Relaxed crystal structures

Li4(BH4)(NH2)3 (I213), relaxed in HSE06:
{"group": "I2_13", "cell": {"a": 10.552}, "sites": [["Li", "8a", 0.2682, 0.2682, 0.2682], ["Li", "12b", 0.7294, 0, 0.25], ["Li", "12b", 0.9649, 0, 0.25], ["B", "8a", 0.1368, 0.1368, 0.1368], ["N", "24c", 0.1103, 0.3656, 0.8459], ["H", "8a", 0.07, 0.07, 0.07], ["H", "24c", 0.0553, 0.4441, 0.8569], ["H", "24c", 0.0749, 0.3345, 0.3651], ["H", "24c", 0.1027, 0.1317, 0.2472]]}

Li3N (P63/mmc), relaxed in HSE06:
{"group": "P6_3/mmc", "cell": {"a": 3.505, "c": 6.246}, "sites": [["N", "2c", "1/3", "2/3", 0.25], ["Li", "2b", 0, 0, 0.25], ["Li", "4f", "1/3", "2/3", 0.5778]]}

Li4NH (I41/a), relaxed in HSE06:
{"group": "I4_1/a", "origin": 2, "cell": {"a": 4.82, "c": 9.784}, "sites": [["N", "4a", 0, 0.25, 0.125], ["H", "4b", 0, 0.25, 0.625], ["Li", "16f", 0.1917, 0.4549, 0.2826]]}

Li3N (P63/m), relaxed in HSE06:
{"group": "P6_3/m", "cell": {"a": 5.335, "c": 3.311}, "sites": [["N", "2c", "1/3", "2/3", 0.25], ["Li", "6h", 0.4299, 0.343, 0.25]]}

Li3N (Pm-3n), relaxed in HSE06:
{"group": "Pm-3n", "cell": {"a": 3.957}, "sites": [["Li", "6c", 0.25, 0, 0.5], ["N", "2a", 0, 0, 0]]}

Li17N6H (P31m), relaxed in HSE06:
{"group": "P31m", "cell": {"a": 6.111, "c": 6.275}, "sites": [["N", "1a", 0, 0, 0.25], ["N", "2b", "1/3", "2/3", 0.2295], ["N", "3c", 0.3382, 0, 0.7375], ["H", "1a", 0, 0, 0.0854], ["Li", "1a", 0, 0, 0.7284], ["Li", "2b", "1/3", "2/3", 0.556], ["Li", "2b", "1/3", "2/3", 0.9055], ["Li", "3c", 0.3251, 0, 0.0578], ["Li", "3c", 0.2914, 0, 0.4244], ["Li", "3c", 0.6409, 0, 0.2423], ["Li", "3c", 0.661, 0, 0.7413]]}

Li2NH (Pnma), relaxed in HSE06:
{"group": "Pnma", "cell": {"a": 7.013, "b": 3.654, "c": 5.206}, "sites": [["N", "4c", 0.0972, 0.25, 0.2304], ["H", "4c", 0.2039, 0.25, 0.3645], ["Li", "4c", 0.3601, 0.25, 0.0461], ["Li", "4c", 0.472, 0.25, 0.6088]]}

Li23N8H (P3m1), relaxed in HSE06:
{"group": "P3m1", "cell": {"a": 7.046, "c": 6.27}, "sites": [["N", "1a", 0, 0, 0.265], ["N", "3d", 0.5019, 0.4981, 0.2438], ["N", "1c", "2/3", "1/3", 0.7531], ["N", "3d", 0.1703, 0.8297, 0.7524], ["H", "1a", 0, 0, 0.1005], ["Li", "1a", 0, 0, 0.7641], ["Li", "3d", 0.4906, 0.5094, 0.5684], ["Li", "3d", 0.5017, 0.4983, 0.9153], ["Li", "1c", "2/3", "1/3", 0.0763], ["Li", "1c", "2/3", "1/3", 0.4313], ["Li", "3d", 0.1755, 0.8245, 0.0785], ["Li", "3d", 0.1421, 0.8579, 0.4409], ["Li", "1b", "1/3", "2/3", 0.2776], ["Li", "1b", "1/3", "2/3", 0.7617], ["Li", "3d", 0.8273, 0.1727, 0.2419], ["Li", "3d", 0.8296, 0.1704, 0.7492]]}

Li53N18H (P3m1), relaxed in HSE06:
{"group": "P3m1", "cell": {"a": 10.536, "c": 6.252}, "sites": [["N", "1a", 0, 0, 0.265], ["N", "1b", "1/3", "2/3", 0.261], ["N", "1c", "2/3", "1/3", 0.2547], ["N", "6e", 0.334, 0.0019, 0.2555], ["N", "3d", 0.1136, 0.8864, 0.7571], ["N", "3d", 0.4441, 0.5559, 0.7601], ["N", "3d", 0.7771, 0.2229, 0.7555], ["H", "1a", 0, 0, 0.0995], ["Li", "1a", 0, 0, 0.7399], ["Li", "1b", "1/3", "2/3", 0.5858], ["Li", "1b", "1/3", "2/3", 0.9303], ["Li", "1c", "2/3", "1/3", 0.583], ["Li", "1c", "2/3", "1/3", 0.9236], ["Li", "6e", 0.3271, -0.0026, 0.5828], ["Li", "6e", 0.3385, -0.0016, 0.9287], ["Li", "3d", 0.1124, 0.8876, 0.0774], ["Li", "3d", 0.0989, 0.9011, 0.4404], ["Li", "3d", 0.4419, 0.5581, 0.0913], ["Li", "3d", 0.4451, 0.5549, 0.4338], ["Li", "3d", 0.7758, 0.2242, 0.082], ["Li", "3d", 0.777, 0.223, 0.4295], ["Li", "3d", 0.8846, 0.1154, 0.2524], ["Li", "3d", 0.8866, 0.1134, 0.7698], ["Li", "3d", 0.5555, 0.4445, 0.2554], ["Li", "3d", 0.5552, 0.4448, 0.7499], ["Li", "3d", 0.2189, 0.7811, 0.2677], ["Li", "3d", 0.223, 0.777, 0.7585]]}

Li11N4H (P63mc), relaxed in r2SCAN:
{"group": "P6_3mc", "cell": {"a": 7.093, "c": 6.324}, "sites": [["N", "2b", "2/3", "1/3", 0.265], ["N", "6c", 0.1649, 0.8351, 0.2489], ["H", "2b", "2/3", "1/3", 0.1014], ["Li", "2b", "2/3", "1/3", 0.7732], ["Li", "6c", 0.1514, 0.8486, 0.572], ["Li", "6c", 0.19, 0.81, 0.9359], ["Li", "2a", 0, 0, 0.2836], ["Li", "6c", 0.4985, 0.5015, 0.2384]]}

Li23N8H (Pmn21), relaxed in HSE06:
{"group": "Pmn2_1", "cell": {"a": 7.048, "b": 6.259, "c": 12.19}, "sites": [["N", "2a", 0, 0.0084, 0], ["N", "2a", 0, 0.0084, 0.501], ["N", "4b", 0.2465, 0.0022, 0.7482], ["N", "2a", 0, 0.4989, 0.1694], ["N", "4b", 0.2554, 0.5024, 0.9141], ["N", "2a", 0, 0.5031, 0.6659], ["H", "2a", 0, 0.8437, -0.006], ["Li", "2a", 0, 0.4899, -0.0006], ["Li", "2a", 0, 0.6818, 0.4916], ["Li", "2a", 0, 0.3353, 0.4992], ["Li", "4b", 0.2541, 0.3287, 0.7548], ["Li", "4b", 0.2578, 0.6757, 0.7476], ["Li", "2a", 0, 0.8185, 0.1625], ["Li", "4b", 0.2583, 0.8254, 0.9152], ["Li", "2a", 0, 0.18, 0.1506], ["Li", "4b", 0.219, 0.1865, 0.9246], ["Li", "2a", 0, 0.1802, 0.668], ["Li", "2a", 0, 0.8244, 0.664], ["Li", "2a", 0, 0.9885, 0.3318], ["Li", "2a", 0, 0.495, 0.3324], ["Li", "2a", 0, 0.9941, 0.8261], ["Li", "4b", 0.2601, 0.9952, 0.0858], ["Li", "2a", 0, 0.5133, 0.829], ["Li", "4b", 0.2553, 0.5047, 0.0844]]}
